Relaxed structures: Im-3m Nb(110) on P42/mnm SnO2(100)

2 cells of Nb(110) on 1 of SnO2(100), with [001] along [001]; the film is strained by +2.0% and −2.7% in the plane and +0.2% along its normal. The learned potential PET-MAD placed the film on the substrate, for up to three pairs of terminations. DFT then relaxed up to 6 Å on each side of the interface, with the rest of the substrate held and the rest of the film rigid, and the same atoms of each slab alone.

The interface (Nb10O16Sn8), relaxed in r2SCAN+rVV10:
34
Lattice="3.2048 0 0 0 4.7519 0 0 0 43.2" pbc="T T F"
O 3.204 1.725 6.816
Sn 1.601 2.321 7.851
O 0 3.425 8.71
O 1.601 0.973 9.368
Sn 3.203 0.005 10.252
O 1.601 3.822 11.16
O 0 1.451 11.711
Sn 1.602 2.376 12.624
O 0 3.3 13.548
O 1.602 0.923 14.077
Sn 0 0 15
O 1.602 3.828 15.924
O 0 1.452 16.453
Sn 1.602 2.376 17.376
O 0 3.3 18.3
O 1.602 0.923 18.829
Sn 0 0 19.752
O 1.602 3.845 20.706
O 3.204 1.462 21.194
Sn 1.602 2.364 22.119
O 3.204 3.207 23.134
O 1.602 0.81 23.5
Sn 0 0.013 24.508
O 1.602 2.479 25.928
Nb 0 3.377 27.092
Nb 1.602 1.034 27.287
Nb 0.001 0.983 29.545
Nb 1.603 3.371 29.503
Nb 1.603 0.991 31.808
Nb 0 3.367 31.808
Nb 3.203 0.995 34.152
Nb 1.601 3.37 34.152
Nb 1.595 0.992 36.381
Nb 3.197 3.368 36.381

The strained slab of Im-3m Nb(110) alone (Nb10), relaxed in r2SCAN+rVV10:
10
Lattice="3.2048 0 0 0 4.7519 0 0 0 22.4" pbc="T T F"
Nb 1.578 0.918 6.628
Nb 3.179 3.296 6.626
Nb 3.193 0.921 8.86
Nb 1.591 3.297 8.859
Nb 1.601 0.921 11.201
Nb 3.204 3.297 11.201
Nb 3.202 0.924 13.545
Nb 1.599 3.3 13.545
Nb 1.594 0.921 15.774
Nb 3.196 3.297 15.774
